Relaxed point defects in LiInO2 (R-3m)

Each is one defect in a periodic cell, named by the atoms that it adds and removes. Nearby atoms may have rearranged, and its site needn't be the most stable one. Unless it was free, the lattice is the bulk crystal's, which may come from another functional.

Li in place of one O atom (In18Li19O35, charge +3), loosely relaxed in r2SCAN:
72
Lattice="-9.5275 0 0 -4.7638 8.2511 0 -3.1758 3.6671 -9.9757" pbc="T T T"
Li -12.732 9.154 -9.964
O -7.949 4.549 -8.706
O -9.559 7.338 -8.707
O -12.696 7.377 -8.703
O -6.301 7.363 -8.7
O -11.169 10.046 -8.724
O -14.247 10.062 -8.702
O -11.18 4.54 -8.604
O -4.674 4.557 -8.622
O -7.913 10.173 -8.618
In -6.354 5.515 -7.585
In -12.69 5.611 -7.591
In -7.929 8.241 -7.583
In -15.774 10.949 -7.584
In -9.622 10.94 -7.649
In -7.929 2.749 -7.465
In -9.512 5.508 -7.549
In -14.283 8.254 -7.457
In -11.106 8.253 -7.463
O -9.582 3.686 -6.299
O -6.269 3.689 -6.331
O -11.127 6.354 -6.299
O -7.928 6.422 -6.343
O -4.734 6.354 -6.305
O -12.695 9.169 -6.28
O -9.467 9.223 -6.327
O -6.389 9.216 -6.299
Li -10.615 4.872 -5.025
Li -5.267 4.895 -5.044
Li -12.708 7.388 -4.959
Li -7.921 9.489 -5.047
Li -14.235 10.047 -4.958
Li -11.156 10.058 -4.982
Li -7.935 4.658 -4.948
Li -9.458 7.3 -4.945
Li -6.391 7.319 -4.926
Li -3.19 3.653 -4.573
O -7.947 2.748 -3.736
O -11.216 2.801 -3.691
O -4.682 2.801 -3.712
O -12.711 5.391 -3.69
O -9.491 5.525 -3.709
O -6.39 5.529 -3.71
O -14.302 8.246 -3.705
O -11.122 8.247 -3.735
O -7.937 8.202 -3.71
In -7.94 0.918 -2.49
In -1.593 0.92 -2.485
In -9.531 3.667 -2.527
In -6.353 3.662 -2.546
In -11.121 6.418 -2.525
In -4.763 6.415 -2.483
In -9.534 9.173 -2.547
In -7.94 6.419 -2.431
In -3.185 3.668 -2.197
O -6.336 1.846 -1.328
O -3.198 1.771 -1.255
O -9.538 1.86 -1.309
O -11.064 4.617 -1.254
O -7.932 4.56 -1.315
O -4.833 4.601 -1.252
O -12.69 7.318 -1.307
O -6.343 7.343 -1.285
O -9.546 7.358 -1.315
Li -4.918 2.669 -0.056
Li -7.935 2.891 -0.093
Li -6.432 5.373 -0.1
Li -10.993 8.189 -0.093
Li -8.085 8.252 -0.1
Li -10.968 2.83 -0.011
Li -12.559 5.584 -0.009
Li -4.776 8.235 -0.045

Li in place of one O atom (In18Li19O35, charge +2, atomic moments summing to 0.6 μB), loosely relaxed in r2SCAN:
72
Lattice="-9.5275 0 0 -4.7638 8.2511 0 -3.1758 3.6671 -9.9757" pbc="T T T"
Li -14.132 6.447 -9.952
Li -15.771 9.289 -9.949
O -11.136 4.567 -8.67
O -7.946 4.558 -8.725
O -4.72 4.576 -8.677
O -12.697 7.325 -8.665
O -9.551 7.336 -8.724
O -6.309 7.356 -8.718
O -14.292 10.087 -8.664
O -11.132 10.07 -8.685
O -7.922 10.124 -8.673
In -9.513 5.506 -7.561
In -6.356 5.514 -7.59
In -7.928 8.234 -7.592
In -9.56 10.983 -7.555
In -7.935 2.753 -7.48
In -12.693 5.519 -7.5
In -14.285 8.25 -7.473
In -11.109 8.248 -7.477
In -15.852 10.997 -7.496
O -9.541 3.701 -6.285
O -6.314 3.702 -6.313
O -11.092 6.382 -6.285
O -7.931 6.419 -6.346
O -4.773 6.381 -6.289
O -12.697 9.17 -6.28
O -9.476 9.179 -6.313
O -6.385 9.172 -6.289
Li -5.261 4.882 -5.055
Li -7.928 9.497 -5.062
Li -7.937 4.651 -4.988
Li -10.629 4.864 -5.034
Li -9.47 7.302 -4.992
Li -6.375 7.321 -4.977
Li -12.704 7.406 -4.977
Li -14.218 10.046 -4.979
Li -11.172 10.052 -4.995
Li -3.19 3.656 -4.659
O -7.945 2.741 -3.725
O -11.208 2.805 -3.691
O -4.681 2.801 -3.709
O -12.705 5.395 -3.693
O -9.492 5.524 -3.707
O -6.389 5.526 -3.71
O -7.939 8.207 -3.711
O -14.291 8.251 -3.71
O -11.127 8.251 -3.727
In -7.941 0.916 -2.482
In -1.589 0.921 -2.503
In -9.529 3.668 -2.525
In -6.352 3.666 -2.541
In -11.121 6.418 -2.526
In -4.761 6.413 -2.5
In -9.533 9.171 -2.544
In -7.935 6.42 -2.442
In -3.178 3.673 -2.222
O -6.333 1.847 -1.333
O -3.193 1.771 -1.273
O -9.539 1.858 -1.317
O -11.06 4.62 -1.256
O -7.935 4.566 -1.312
O -4.829 4.604 -1.267
O -12.692 7.316 -1.314
O -6.337 7.345 -1.304
O -9.543 7.351 -1.314
Li -6.389 5.416 -0.06
Li -11.037 8.194 -0.05
Li -8.026 8.27 -0.065
Li -4.914 2.667 -0.05
Li -7.954 2.848 -0.049
Li -9.546 5.49 -0.003
Li -4.792 8.229 -0.022

Li in place of one In atom (In17Li19O36, charge -2), loosely relaxed in r2SCAN:
72
Lattice="-9.5275 0 0 -4.7638 8.2511 0 -3.1758 3.6671 -9.9757" pbc="T T T"
O -11.12 4.58 -8.684
O -7.937 4.581 -8.664
O -4.77 4.567 -8.661
O -12.697 7.338 -8.683
O -9.526 7.337 -8.663
O -6.359 7.329 -8.687
O -14.284 10.085 -8.682
O -11.115 10.083 -8.668
O -7.954 10.086 -8.658
In -12.708 5.503 -7.503
In -9.531 5.5 -7.481
In -6.348 5.496 -7.465
In -14.286 8.251 -7.494
In -11.118 8.253 -7.483
In -7.941 8.257 -7.461
In -15.877 10.996 -7.501
In -12.701 10.995 -7.484
In -9.534 10.996 -7.472
O -9.525 3.661 -6.303
O -6.359 3.662 -6.285
O -3.169 3.67 -6.277
O -11.122 6.419 -6.301
O -7.937 6.42 -6.283
O -4.759 6.427 -6.304
O -12.705 9.165 -6.3
O -9.539 9.164 -6.284
O -6.334 9.164 -6.306
Li -9.605 1.877 -4.957
Li -12.7 7.249 -4.955
Li -6.272 1.876 -4.945
Li -11.267 4.512 -4.856
Li -7.942 4.567 -4.939
Li -9.532 7.343 -4.935
Li -6.343 7.346 -4.94
Li -3.175 2.065 -4.833
Li -4.607 4.512 -4.843
O -11.087 2.735 -3.744
O -4.795 2.733 -3.741
O -7.94 2.771 -3.689
O -12.704 5.538 -3.742
O -9.514 5.51 -3.697
O -6.364 5.511 -3.7
O -14.309 8.242 -3.69
O -11.101 8.242 -3.687
O -7.939 8.23 -3.697
In -4.729 0.974 -2.495
In -1.62 0.974 -2.497
In -9.592 3.666 -2.496
In -6.285 3.67 -2.496
Li -3.176 3.673 -2.483
In -11.15 6.365 -2.494
In -7.935 6.419 -2.464
In -4.731 6.365 -2.493
In -12.704 9.171 -2.528
O -9.509 1.826 -1.294
O -6.363 1.829 -1.29
O -11.087 4.602 -1.252
O -7.937 4.569 -1.303
O -9.54 7.347 -1.302
O -6.332 7.349 -1.301
O -12.702 7.357 -1.291
O -3.174 1.805 -1.25
O -4.791 4.604 -1.247
Li -1.77 2.847 -0.154
Li -7.945 2.758 -0.055
Li -4.63 2.834 -0.128
Li -3.184 5.307 -0.149
Li -11.109 8.247 -0.051
Li -4.774 8.247 -0.052
Li -3.176 0.087 -0.037
Li -9.601 5.458 -0.045
Li -6.275 5.454 -0.033

Li in place of one In atom (In17Li19O36, charge -1, atomic moments summing to 0.9 μB), loosely relaxed in r2SCAN:
72
Lattice="-9.5275 0 0 -4.7638 8.2511 0 -3.1758 3.6671 -9.9757" pbc="T T T"
O -11.117 4.581 -8.692
O -7.932 4.582 -8.665
O -4.778 4.575 -8.67
O -12.703 7.349 -8.689
O -9.524 7.343 -8.662
O -6.358 7.331 -8.686
O -14.277 10.075 -8.69
O -11.118 10.082 -8.674
O -7.954 10.076 -8.669
In -4.765 2.75 -7.482
In -7.94 2.752 -7.485
In -12.706 5.502 -7.512
In -9.523 5.502 -7.482
In -6.353 5.498 -7.456
In -11.115 8.25 -7.483
In -14.29 8.25 -7.485
In -7.941 8.255 -7.451
In -15.877 10.996 -7.509
O -9.528 3.659 -6.303
O -6.352 3.651 -6.277
O -3.168 3.67 -6.279
O -11.124 6.417 -6.303
O -7.935 6.421 -6.271
O -4.751 6.422 -6.296
O -12.701 9.17 -6.293
O -9.544 9.178 -6.275
O -6.334 9.174 -6.294
Li -6.316 1.849 -4.984
Li -9.595 1.873 -4.98
Li -12.699 7.254 -4.979
Li -3.164 2.046 -4.86
Li -11.253 4.517 -4.881
Li -4.609 4.518 -4.87
Li -7.942 4.573 -4.946
Li -9.53 7.343 -4.941
Li -6.341 7.345 -4.938
O -4.783 2.741 -3.737
O -11.093 2.751 -3.723
O -7.938 2.773 -3.687
O -12.693 5.526 -3.724
O -9.516 5.511 -3.688
O -6.36 5.505 -3.692
O -14.307 8.242 -3.691
O -11.097 8.244 -3.688
O -7.942 8.237 -3.689
In -4.739 0.961 -2.492
In -1.615 0.967 -2.498
In -9.58 3.669 -2.499
In -6.301 3.67 -2.49
Li -3.173 3.674 -2.484
In -11.143 6.376 -2.494
In -7.934 6.419 -2.463
In -4.736 6.371 -2.492
In -12.706 9.167 -2.529
O -9.515 1.831 -1.3
O -6.364 1.829 -1.3
O -3.186 1.814 -1.269
O -11.096 4.596 -1.254
O -7.943 4.565 -1.303
O -4.788 4.588 -1.268
O -9.545 7.343 -1.301
O -6.335 7.347 -1.299
O -12.702 7.351 -1.299
Li -4.637 2.828 -0.104
Li -1.762 2.836 -0.129
Li -3.193 5.315 -0.124
Li -4.776 8.247 -0.051
Li -3.178 0.081 -0.013
Li -7.946 2.757 -0.047
Li -9.564 5.481 -0.009
Li -6.286 5.459 -0.009
Li -11.111 8.246 -0.045

In in place of one O atom (In19Li18O35, charge +1), loosely relaxed in r2SCAN:
72
Lattice="-9.5275 0 0 -4.7638 8.2511 0 -3.1758 3.6671 -9.9757" pbc="T T T"
Li -12.709 9.182 -9.954
Li -14.133 6.406 -9.922
Li -15.802 9.311 -9.927
O -11.002 4.634 -8.862
O -4.829 4.624 -8.843
O -9.546 7.345 -8.756
O -6.301 7.37 -8.761
O -7.925 10.043 -8.824
O -7.942 4.564 -8.748
O -12.694 7.308 -8.659
O -14.294 10.098 -8.666
O -11.128 10.077 -8.692
In -9.49 11.038 -7.651
In -11.157 2.816 -7.587
In -12.679 5.411 -7.579
In -9.508 5.516 -7.593
In -6.356 5.527 -7.636
In -7.923 8.244 -7.648
In -7.935 2.76 -7.493
In -11.107 8.247 -7.496
In -14.284 8.254 -7.485
O -7.927 6.435 -6.38
O -9.481 9.186 -6.359
O -9.526 3.708 -6.305
O -6.319 3.702 -6.347
O -11.072 6.405 -6.302
O -4.786 6.397 -6.317
O -12.693 9.175 -6.281
O -6.381 9.178 -6.331
Li -5.423 4.965 -5.159
Li -7.938 9.274 -5.183
Li -10.484 4.951 -5.124
Li -7.948 4.562 -4.97
Li -9.557 7.323 -4.981
Li -12.691 7.383 -5.013
Li -6.284 7.355 -4.978
Li -14.241 10.073 -5.003
Li -11.138 10.077 -5.022
In -3.202 3.599 -4.92
O -7.956 2.761 -3.723
O -9.496 5.519 -3.69
O -6.391 5.52 -3.701
O -14.307 8.238 -3.716
O -11.117 8.228 -3.73
O -7.942 8.205 -3.697
O -4.777 2.754 -3.585
O -12.7 5.435 -3.576
O -11.138 2.772 -3.546
In -1.588 0.903 -2.457
In -9.512 3.672 -2.459
In -6.378 3.666 -2.488
In -11.108 6.423 -2.476
In -7.94 6.418 -2.461
In -4.772 6.417 -2.469
In -9.542 9.147 -2.502
In -12.706 9.166 -2.519
In -3.175 3.669 -2.066
O -9.508 1.828 -1.288
O -6.363 1.823 -1.309
O -7.939 4.587 -1.286
O -12.698 7.341 -1.304
O -9.532 7.335 -1.293
O -6.352 7.328 -1.3
O -3.206 1.75 -1.239
O -11.04 4.635 -1.199
O -4.847 4.608 -1.232
Li -14.234 8.268 -0.074
Li -6.335 0.029 -0.048
Li -3.233 0.032 -0.045
Li -4.946 2.645 -0.036
Li -7.919 2.732 -0.037
Li -6.371 5.45 -0.045

In in place of one O atom (In19Li18O35, charge +3), loosely relaxed in r2SCAN:
72
Lattice="-9.5275 0 0 -4.7638 8.2511 0 -3.1758 3.6671 -9.9757" pbc="T T T"
Li -7.963 11.901 -9.969
Li -14.086 6.426 -9.95
Li -15.771 9.339 -9.947
O -7.952 4.549 -8.758
O -9.56 7.333 -8.759
O -6.3 7.36 -8.769
O -4.688 4.565 -8.651
O -12.688 7.336 -8.689
O -14.279 10.09 -8.685
O -11.133 10.068 -8.7
O -11.159 4.551 -8.632
O -7.912 10.153 -8.648
In -9.509 5.507 -7.597
In -6.36 5.518 -7.649
In -7.925 8.228 -7.647
In -9.571 10.972 -7.563
In -7.932 2.755 -7.493
In -12.687 5.55 -7.505
In -11.104 8.249 -7.493
In -14.286 8.25 -7.502
In -15.827 10.984 -7.497
O -7.925 6.421 -6.392
O -9.521 3.699 -6.294
O -6.328 3.705 -6.332
O -11.082 6.4 -6.295
O -4.783 6.402 -6.316
O -6.371 9.15 -6.312
O -12.696 9.168 -6.287
O -9.48 9.161 -6.332
Li -5.459 5.001 -5.167
Li -7.926 9.268 -5.169
Li -10.444 4.97 -5.135
In -3.19 3.657 -5.01
Li -7.941 4.571 -4.997
Li -9.539 7.338 -4.996
Li -6.303 7.362 -4.994
Li -12.708 7.469 -4.989
Li -14.167 10.01 -4.989
Li -11.231 10.011 -4.999
O -7.945 2.744 -3.733
O -4.66 2.811 -3.663
O -9.49 5.524 -3.702
O -6.387 5.526 -3.7
O -7.936 8.207 -3.699
O -14.293 8.251 -3.708
O -11.123 8.25 -3.732
O -11.236 2.814 -3.648
O -12.71 5.365 -3.65
In -7.942 0.917 -2.477
In -9.52 3.678 -2.52
In -6.364 3.676 -2.53
In -11.104 6.421 -2.52
In -7.938 6.42 -2.455
In -4.777 6.42 -2.483
In -9.526 9.154 -2.528
In -6.356 9.158 -2.484
In -3.177 3.668 -2.063
O -6.331 1.849 -1.35
O -9.543 1.864 -1.325
O -7.939 4.573 -1.309
O -12.688 7.309 -1.324
O -9.539 7.343 -1.309
O -6.347 7.339 -1.288
O -3.19 1.744 -1.247
O -11.036 4.634 -1.244
O -4.851 4.619 -1.245
Li -4.96 2.643 -0.052
Li -7.958 2.873 -0.057
Li -6.424 5.434 -0.074
Li -11.022 8.176 -0.055
Li -8.024 8.227 -0.074
Li -9.54 5.498 -0.007

In in place of one O atom (In19Li18O35, charge +5), loosely relaxed in r2SCAN:
72
Lattice="-9.5275 0 0 -4.7638 8.2511 0 -3.1758 3.6671 -9.9757" pbc="T T T"
Li -14.013 6.479 -9.959
Li -12.692 9.175 -9.962
Li -15.688 9.377 -9.957
O -7.959 4.535 -8.75
O -6.279 7.374 -8.794
O -4.669 4.56 -8.655
O -9.574 7.336 -8.749
O -12.682 7.375 -8.704
O -11.167 10.047 -8.719
O -14.243 10.076 -8.703
O -11.176 4.544 -8.638
O -7.908 10.177 -8.649
In -6.358 5.525 -7.676
In -7.92 8.231 -7.673
In -9.508 5.509 -7.598
In -12.684 5.598 -7.58
In -9.614 10.949 -7.643
In -15.779 10.964 -7.575
In -7.928 2.755 -7.472
In -14.277 8.255 -7.493
In -11.104 8.252 -7.472
O -6.282 3.714 -6.353
O -7.917 6.429 -6.393
O -9.453 9.201 -6.35
O -9.57 3.702 -6.302
O -11.108 6.359 -6.302
O -4.755 6.367 -6.329
O -12.698 9.168 -6.274
O -6.387 9.195 -6.326
Li -5.5 5.021 -5.183
Li -7.927 9.228 -5.182
Li -10.39 5 -5.148
Li -7.933 4.617 -4.966
Li -9.492 7.321 -4.964
Li -12.716 7.474 -4.978
Li -14.169 9.999 -4.979
Li -11.257 9.996 -4.996
Li -6.343 7.339 -4.934
In -3.182 3.665 -4.767
O -7.949 2.74 -3.744
O -11.208 2.789 -3.654
O -4.7 2.788 -3.691
O -12.717 5.401 -3.654
O -9.482 5.528 -3.698
O -6.392 5.531 -3.698
O -14.304 8.243 -3.702
O -11.128 8.247 -3.743
O -7.934 8.199 -3.697
In -7.946 0.913 -2.484
In -9.505 3.683 -2.53
In -6.384 3.678 -2.547
In -11.092 6.43 -2.528
In -4.795 6.426 -2.471
In -9.535 9.136 -2.545
In -6.358 9.136 -2.471
In -7.937 6.419 -2.436
In -3.187 3.66 -1.892
O -6.322 1.852 -1.367
O -9.557 1.875 -1.338
O -7.939 4.568 -1.314
O -12.685 7.291 -1.336
O -9.541 7.343 -1.312
O -6.352 7.334 -1.268
O -3.205 1.708 -1.242
O -11.021 4.641 -1.247
O -4.886 4.621 -1.241
Li -7.946 2.937 -0.072
Li -6.478 5.415 -0.087
Li -10.956 8.151 -0.07
Li -8.074 8.189 -0.088
Li -5.039 2.601 -0.039
Li -4.808 8.218 -0.008

In in place of one O atom (In19Li18O35, charge -1), loosely relaxed in r2SCAN:
72
Lattice="-9.5275 0 0 -4.7638 8.2511 0 -3.1758 3.6671 -9.9757" pbc="T T T"
Li -9.591 3.69 -9.932
Li -11.125 6.345 -9.926
Li -14.265 6.402 -9.934
Li -12.68 9.187 -9.927
Li -6.355 9.162 -9.944
O -4.921 4.609 -8.924
O -7.981 9.892 -8.943
O -6.343 7.327 -8.791
O -7.969 4.546 -8.733
O -11.076 4.588 -8.738
O -9.567 7.309 -8.748
O -11.174 10.049 -8.692
O -12.704 7.298 -8.629
O -14.313 10.095 -8.636
In -9.475 11.006 -7.78
In -9.549 5.483 -7.557
In -6.371 5.51 -7.601
In -7.938 8.2 -7.602
In -7.942 2.759 -7.451
In -14.295 8.248 -7.489
In -11.109 8.241 -7.464
In -15.972 10.933 -7.489
In -12.788 5.468 -7.419
O -7.971 6.381 -6.362
O -6.296 3.682 -6.335
O -6.356 8.968 -6.265
O -12.688 9.179 -6.26
O -9.492 9.166 -6.337
O -9.476 3.719 -6.235
O -10.997 6.47 -6.224
O -4.962 6.532 -6.248
In -3.261 3.586 -5.34
Li -7.896 9.305 -5.159
Li -5.392 5.018 -5.141
Li -9.542 1.837 -4.96
Li -6.296 1.855 -5.048
Li -7.99 4.574 -4.986
Li -10.536 4.943 -5.043
Li -9.584 7.324 -5.001
Li -6.265 7.388 -5.006
Li -12.708 7.339 -4.944
O -4.836 2.718 -3.688
O -7.932 2.785 -3.682
O -6.373 5.535 -3.667
O -7.925 8.219 -3.671
O -14.279 8.263 -3.652
O -11.087 8.252 -3.682
O -9.48 5.532 -3.641
O -10.975 2.728 -3.534
O -12.666 5.641 -3.525
In -7.912 0.94 -2.499
In -4.76 0.929 -2.499
In -6.345 3.67 -2.499
In -7.918 6.435 -2.459
In -1.557 0.924 -2.417
In -9.477 3.683 -2.393
In -3.131 3.697 -2.45
In -11.084 6.463 -2.392
In -4.749 6.452 -2.402
O -6.337 1.844 -1.283
O -3.199 1.849 -1.313
O -7.896 4.607 -1.255
O -4.765 4.556 -1.312
O -6.354 7.344 -1.286
O -9.491 7.367 -1.257
O -9.459 1.833 -1.22
O -11.072 4.615 -1.215
O -12.675 7.409 -1.219
Li -9.394 0.106 -0.004
Li -3.263 0.085 -0.024
Li -4.8 2.732 -0.049
Li -6.308 5.35 -0.027

In in place of one O atom (In19Li18O35, charge -3), loosely relaxed in r2SCAN:
72
Lattice="-9.5275 0 0 -4.7638 8.2511 0 -3.1758 3.6671 -9.9757" pbc="T T T"
Li -12.539 3.75 -9.963
Li -9.557 3.773 -9.962
Li -11.035 6.334 -9.963
Li -6.393 3.709 -9.936
Li -9.513 9.116 -9.941
Li -12.669 9.189 -9.875
O -4.913 4.685 -8.958
O -7.928 9.909 -8.961
O -10.975 4.664 -8.884
O -7.929 4.56 -8.76
O -6.338 7.343 -8.762
O -9.538 7.355 -8.765
O -12.699 7.372 -8.655
O -14.256 10.069 -8.655
O -11.142 10.068 -8.679
In -12.702 5.476 -7.556
In -9.512 5.513 -7.557
In -9.481 11.027 -7.632
In -6.336 5.499 -7.546
In -7.934 8.269 -7.549
In -15.895 11.013 -7.55
In -7.931 2.775 -7.438
In -14.297 8.247 -7.436
In -11.086 8.243 -7.44
O -7.93 6.427 -6.379
O -12.682 9.181 -6.257
O -9.377 3.777 -6.224
O -6.537 3.795 -6.199
O -10.954 6.491 -6.226
O -4.916 6.511 -6.213
O -9.51 8.945 -6.199
O -6.345 8.978 -6.209
In -3.211 3.644 -5.614
Li -10.539 4.909 -5.094
Li -5.383 4.92 -5.094
Li -7.944 9.373 -5.094
Li -9.659 1.887 -4.968
Li -6.216 1.89 -5.032
Li -7.966 4.461 -5.032
Li -12.708 7.176 -4.978
Li -9.63 7.36 -5.035
Li -6.253 7.382 -4.998
O -10.93 2.644 -3.564
O -4.963 2.638 -3.635
O -7.966 2.783 -3.636
O -9.519 5.507 -3.613
O -6.367 5.527 -3.622
O -12.702 5.716 -3.564
O -14.318 8.238 -3.613
O -11.1 8.217 -3.638
O -7.928 8.226 -3.617
In -3.183 3.666 -2.793
In -7.94 6.415 -2.474
In -12.696 9.173 -2.523
In -4.783 0.908 -2.445
In -1.568 0.913 -2.366
In -9.514 3.659 -2.376
In -6.374 3.661 -2.446
In -11.117 6.435 -2.379
In -4.76 6.438 -2.371
O -3.204 1.916 -1.361
O -4.712 4.523 -1.362
O -6.373 1.824 -1.252
O -11.154 4.564 -1.292
O -9.458 1.814 -1.208
O -7.93 4.613 -1.235
O -9.501 7.333 -1.236
O -6.387 7.316 -1.247
O -12.687 7.405 -1.21
Li -4.668 2.814 -0.067
Li -1.739 2.778 -0.011
Li -3.224 5.366 -0.014

In in place of one O atom (In19Li18O35, charge +2, atomic moments summing to 0.7 μB), loosely relaxed in r2SCAN:
72
Lattice="-9.5275 0 0 -4.7638 8.2511 0 -3.1758 3.6671 -9.9757" pbc="T T T"
Li -12.705 9.178 -9.972
Li -14.106 6.408 -9.937
Li -15.781 9.328 -9.944
O -9.548 7.344 -8.754
O -6.3 7.371 -8.768
O -11.077 4.595 -8.747
O -7.945 4.564 -8.749
O -4.75 4.592 -8.743
O -12.69 7.324 -8.671
O -14.282 10.097 -8.678
O -11.133 10.074 -8.701
O -7.915 10.126 -8.719
In -7.921 8.243 -7.652
In -9.503 5.52 -7.586
In -6.356 5.529 -7.644
In -9.542 11.005 -7.605
In -11.096 2.78 -7.541
In -7.932 2.762 -7.496
In -12.679 5.486 -7.532
In -14.282 8.255 -7.496
In -11.105 8.251 -7.497
O -7.92 6.438 -6.383
O -9.482 9.182 -6.35
O -9.522 3.706 -6.296
O -6.321 3.706 -6.339
O -11.071 6.411 -6.293
O -4.788 6.406 -6.315
O -12.692 9.178 -6.285
O -6.375 9.174 -6.326
Li -5.441 4.99 -5.162
Li -7.932 9.261 -5.18
Li -10.476 4.957 -5.119
In -3.204 3.605 -4.966
Li -7.948 4.571 -4.979
Li -9.551 7.324 -4.988
Li -12.695 7.441 -5.007
Li -6.292 7.357 -4.998
Li -14.196 10.045 -5
Li -11.186 10.048 -5.012
O -7.95 2.75 -3.724
O -9.492 5.519 -3.698
O -6.39 5.519 -3.699
O -14.298 8.241 -3.715
O -11.123 8.235 -3.73
O -7.941 8.204 -3.699
O -11.191 2.797 -3.6
O -4.719 2.782 -3.613
O -12.705 5.375 -3.63
In -9.518 3.672 -2.488
In -6.372 3.668 -2.502
In -11.108 6.415 -2.503
In -7.939 6.417 -2.461
In -4.773 6.413 -2.486
In -9.536 9.148 -2.511
In -12.707 9.164 -2.497
In -6.354 9.154 -2.477
In -3.181 3.662 -2.059
O -9.527 1.842 -1.304
O -6.353 1.828 -1.318
O -7.941 4.578 -1.294
O -12.694 7.316 -1.318
O -9.537 7.334 -1.301
O -6.349 7.33 -1.295
O -3.194 1.739 -1.238
O -11.043 4.632 -1.222
O -4.849 4.619 -1.233
Li -6.405 5.447 -0.07
Li -11.069 8.233 -0.057
Li -8.005 8.249 -0.068
Li -4.955 2.638 -0.033
Li -7.939 2.782 -0.047
Li -14.289 8.248 -0.04

In in place of one O atom (In19Li18O35, charge +4, atomic moments summing to 0.7 μB), relaxed in r2SCAN:
72
Lattice="-9.5275 0 0 -4.7638 8.2511 0 -3.1758 3.6671 -9.9757" pbc="T T T"
Li -14.039 6.474 -9.96
Li -12.697 9.173 -9.968
Li -15.704 9.357 -9.958
Li -7.982 11.888 -9.974
O -7.957 4.543 -8.755
O -9.567 7.334 -8.755
O -6.283 7.371 -8.781
O -12.682 7.361 -8.699
O -14.255 10.084 -8.697
O -11.156 10.055 -8.712
O -11.172 4.546 -8.622
O -4.672 4.561 -8.647
O -7.908 10.172 -8.643
In -6.358 5.524 -7.668
In -7.921 8.23 -7.667
In -9.508 5.509 -7.596
In -9.601 10.956 -7.611
In -7.928 2.756 -7.479
In -12.685 5.586 -7.546
In -14.278 8.255 -7.496
In -11.102 8.251 -7.479
In -15.792 10.97 -7.541
O -7.918 6.427 -6.391
O -9.544 3.702 -6.294
O -6.301 3.714 -6.344
O -11.093 6.38 -6.295
O -4.766 6.385 -6.321
O -12.696 9.169 -6.278
O -9.461 9.184 -6.342
O -6.378 9.176 -6.318
Li -5.48 5.015 -5.176
Li -7.924 9.247 -5.177
Li -10.421 4.983 -5.139
Li -7.937 4.611 -4.981
Li -9.501 7.32 -4.98
Li -6.334 7.345 -4.957
Li -12.714 7.475 -4.979
Li -14.168 10.002 -4.98
Li -11.253 10 -4.991
In -3.192 3.657 -4.885
O -7.949 2.738 -3.738
O -4.68 2.799 -3.67
O -9.484 5.527 -3.701
O -6.394 5.531 -3.701
O -14.3 8.245 -3.701
O -11.13 8.248 -3.737
O -7.935 8.198 -3.701
O -11.231 2.804 -3.642
O -12.716 5.372 -3.643
In -7.947 0.913 -2.472
In -9.515 3.68 -2.528
In -6.375 3.675 -2.542
In -11.1 6.424 -2.527
In -4.787 6.421 -2.475
In -9.533 9.144 -2.542
In -6.36 9.146 -2.476
In -7.938 6.419 -2.441
In -3.186 3.66 -1.994
O -6.327 1.849 -1.359
O -9.554 1.872 -1.332
O -7.94 4.568 -1.314
O -12.686 7.295 -1.33
O -9.542 7.343 -1.313
O -6.351 7.335 -1.277
O -3.202 1.721 -1.247
O -11.03 4.636 -1.247
O -4.874 4.617 -1.246
Li -5.011 2.615 -0.051
Li -7.951 2.923 -0.067
Li -6.458 5.416 -0.087
Li -10.971 8.156 -0.065
Li -8.062 8.207 -0.087

In in place of one O atom (In19Li18O35, charge -2, atomic moments summing to 0.8 μB), loosely relaxed in r2SCAN:
72
Lattice="-9.5275 0 0 -4.7638 8.2511 0 -3.1758 3.6671 -9.9757" pbc="T T T"
Li -6.407 3.707 -9.958
Li -9.573 3.753 -9.956
Li -11.063 6.326 -9.955
Li -9.518 9.095 -9.963
Li -12.681 9.178 -9.906
O -4.919 4.633 -8.914
O -7.965 9.915 -8.923
O -11.023 4.627 -8.815
O -9.552 7.337 -8.753
O -6.345 7.334 -8.769
O -7.947 4.555 -8.746
O -12.706 7.349 -8.655
O -14.279 10.073 -8.655
O -11.135 10.071 -8.682
In -9.476 11.022 -7.682
In -9.525 5.502 -7.562
In -6.362 5.507 -7.565
In -7.938 8.233 -7.567
In -7.935 2.762 -7.462
In -12.743 5.499 -7.531
In -14.297 8.247 -7.459
In -11.102 8.247 -7.463
In -15.911 10.965 -7.548
O -7.951 6.409 -6.37
O -6.426 3.729 -6.266
O -9.51 9.067 -6.268
O -12.686 9.179 -6.27
O -9.402 3.749 -6.235
O -10.965 6.496 -6.229
O -4.937 6.518 -6.229
O -6.353 8.984 -6.237
In -3.197 3.654 -5.536
Li -10.501 4.942 -5.073
Li -5.37 4.961 -5.1
Li -7.917 9.375 -5.104
Li -9.634 1.873 -4.963
Li -6.241 1.88 -5.026
Li -7.937 4.442 -5.02
Li -12.71 7.21 -4.965
Li -9.634 7.402 -5.022
Li -6.246 7.398 -4.99
O -7.949 2.79 -3.654
O -11.086 8.228 -3.654
O -10.937 2.662 -3.558
O -4.923 2.659 -3.637
O -9.508 5.514 -3.61
O -6.37 5.522 -3.639
O -12.692 5.703 -3.554
O -14.312 8.242 -3.632
O -7.932 8.226 -3.642
In -3.166 3.674 -2.69
In -7.935 6.422 -2.476
In -12.69 9.177 -2.524
In -4.773 0.915 -2.444
In -1.567 0.914 -2.377
In -9.504 3.665 -2.373
In -6.362 3.661 -2.446
In -11.106 6.442 -2.373
In -4.758 6.441 -2.375
O -6.37 1.824 -1.25
O -3.196 1.896 -1.334
O -4.723 4.536 -1.336
O -11.14 4.572 -1.268
O -6.38 7.32 -1.258
O -9.457 1.814 -1.209
O -7.918 4.612 -1.234
O -9.495 7.344 -1.234
O -12.685 7.411 -1.209
Li -4.697 2.796 -0.063
Li -9.363 0.094 -0.005
Li -1.711 2.761 -0.003
Li -3.224 5.385 -0.007
